Relaxed structures from a DFT study of SiMe3(NHSiMe3) adsorbed on a free monolayer of h-BN

They can include metastable forms and reference structures, such as a clean host or a free molecule. Learned potentials proposed many of the starting structures, and made any amorphous part.

A slab (B25C6H19N26Si2), relaxed in r2SCAN+rVV10 with the first atom held:
78
Lattice="12.5026 0 0 -6.2513 10.8276 0 0 0 24" pbc="T T F"
B 0 1.444 5.028
N 1.25 0.722 5.031
N 3.751 0.722 5.022
N 6.252 0.722 5.014
N 8.752 0.722 5.014
N 11.253 0.722 5.028
B 2.501 1.444 5.029
B 5.001 1.444 5.018
B 7.502 1.444 5.007
B 10.002 1.444 5.007
N 0 2.888 5.019
N 2.501 2.888 5.031
N 5.001 2.888 5.014
N 7.502 2.888 4.99
N 10.002 2.887 4.972
B -1.251 3.609 4.99
B 1.25 3.61 5.023
B 3.751 3.609 5.021
B 6.252 3.61 4.993
B 8.752 3.608 4.972
N -1.25 5.053 4.977
N 1.25 5.053 5.014
N 3.751 5.053 5.018
N 6.251 5.053 4.973
N 8.752 5.053 4.967
B -2.5 5.775 4.969
B 0 5.776 4.99
B 2.501 5.775 5.018
B 5.002 5.774 5.003
B 7.501 5.775 4.972
N -2.5 7.219 4.973
N 0.001 7.219 4.976
N 2.501 7.219 5.019
N 5.002 7.218 5.019
N 7.502 7.218 4.983
B -3.751 7.941 4.981
B -1.249 7.941 4.98
B 1.25 7.94 5.005
B 3.751 7.94 5.026
B 6.252 7.94 5.01
N -3.751 9.384 4.991
N -1.25 9.384 5
N 1.251 9.384 5.015
N 3.751 9.384 5.031
N 6.252 9.384 5.028
B -5 10.106 5.018
B -2.501 10.106 5.005
B 0 10.106 5.011
B 2.501 10.106 5.023
B 5.001 10.106 5.032
H 9.806 4.035 7.621
H 7.772 5.151 7.626
H -1.228 6.723 7.59
H -3.225 7.914 7.654
H -1.188 3.237 8.046
H 0.264 5.893 8.016
H 6.288 6.022 7.998
H -4.782 8.661 8
C 7.16 5.536 8.445
C -0.623 6.379 8.433
C -2.072 3.73 8.463
C -3.902 8.204 8.462
H 9.869 2.989 9.037
H 6.811 4.677 9.023
H -0.298 7.262 8.988
H -3.394 8.967 9.055
Si -1.587 5.197 9.518
Si 8.122 6.732 9.515
N -2.982 5.969 10.2
H 0.385 4.137 10.58
H 6.15 7.795 10.572
C -0.519 4.632 10.943
C 7.053 7.302 10.938
H -2.975 5.984 11.211
H -1.049 3.921 11.582
H -0.205 5.474 11.564
H 6.739 6.462 11.562
H 7.582 8.016 11.574

The free adsorbate (C6H19NSi2), relaxed in r2SCAN+rVV10:
28
C6H19NSi2
Si -1.395 0.77 0.146
C -2.464 1.326 1.574
H -1.933 2.031 2.218
H -3.368 1.824 1.217
H -2.778 0.48 2.19
C -0.919 2.248 -0.897
H -0.338 2.971 -0.32
H -1.808 2.757 -1.279
H -0.317 1.956 -1.76
C -2.351 -0.416 -0.939
H -2.628 -1.32 -0.392
H -1.771 -0.723 -1.812
H -3.269 0.049 -1.308
C 2.462 -1.321 1.581
Si 1.394 -0.768 0.149
C 0.912 -2.249 -0.888
C 2.358 0.406 -0.943
N 0.001 0.004 0.832
H 2.776 -0.472 2.193
H 3.365 -1.822 1.227
H 1.928 -2.022 2.226
H 0.325 -2.965 -0.31
H 0.316 -1.957 -1.755
H 1.799 -2.766 -1.264
H 3.274 -0.066 -1.308
H 2.638 1.313 -0.403
H 1.78 0.71 -1.819
H 0.011 0.022 1.842
